Relaxed structures from a DFT study of the Σ11 (113)[1-10] symmetric tilt grain boundary in rock-salt TiC

They can include metastable forms and reference structures, such as a clean host or a free molecule. Learned potentials proposed many of the starting structures, and made any amorphous part.

One form of the boundary (TiC), relaxed in r2SCAN:
{"group": "Cmc2_1", "cell": {"a": 3.06, "b": 10.149, "c": 26.399}, "sites": [["C", "4a", 0, 0.0706, 0.5626], ["C", "4a", 0, 0.1116, 0.9139], ["C", "4a", 0, 0.1634, 0.3642], ["C", "4a", 0, 0.2014, 0.1121], ["C", "4a", 0, 0.2473, 0.7087], ["C", "4a", 0, 0.3257, 0.7524], ["C", "4a", 0, 0.3437, 0.5134], ["C", "4a", 0, 0.3836, 0.9638], ["C", "4a", 0, 0.4333, 0.3147], ["C", "4a", 0, 0.4756, 0.1635], ["Ti", "4a", 0, 0.02, 0.9891], ["Ti", "4a", 0, 0.0677, 0.2963], ["Ti", "4a", 0, 0.1115, 0.1833], ["Ti", "4a", 0, 0.1614, 0.6362], ["Ti", "4a", 0, 0.1982, 0.8429], ["Ti", "4a", 0, 0.2531, 0.4406], ["Ti", "4a", 0, 0.2934, 0.0384], ["Ti", "4a", 0, 0.378, 0.2338], ["Ti", "4a", 0, 0.4345, 0.5866], ["Ti", "4a", 0, 0.4735, 0.8915]]}

The cleaved cell (20 C and 20 Ti atoms, net moment 1.1 μB), relaxed in r2SCAN:
40
Lattice="3.0601 0 0 1.53 5.0745 0 0 0 39.3994" pbc="T T F"
Ti 2.293 3.158 7.175
C 0.763 1.899 7.616
Ti 2.293 0.541 8.405
C 2.293 4.201 8.896
Ti 3.823 2.831 9.688
C 2.293 1.421 10.254
Ti 0.763 0.056 10.966
C 3.823 3.734 11.567
Ti 2.293 2.355 12.252
C 0.763 0.966 12.876
Ti 3.823 4.653 13.544
C 2.293 3.27 14.177
Ti 0.763 1.888 14.817
C 2.293 0.51 15.482
Ti 2.293 4.191 16.12
C 3.823 2.802 16.837
Ti 2.293 1.42 17.364
C 2.293 5.063 18.037
Ti 3.823 3.785 18.691
C 0.763 0.803 19.177
Ti 2.293 1.872 20.345
C 3.823 3.239 20.824
Ti 2.293 4.57 21.574
C 2.293 0.9 22.138
Ti 0.763 2.288 22.858
C 2.293 3.691 23.449
Ti 3.823 5.063 24.145
C 0.763 1.378 24.767
Ti 2.293 2.762 25.432
C 3.823 4.146 26.073
Ti 0.763 0.453 26.708
C 2.293 1.834 27.39
Ti 3.823 3.24 28.013
C 2.293 4.624 28.708
Ti 2.293 0.948 29.242
C 0.763 2.283 29.977
Ti 2.293 3.681 30.562
C 3.823 4.98 31.794
Ti 0.763 1.607 31.901
C 3.823 3.697 32.224
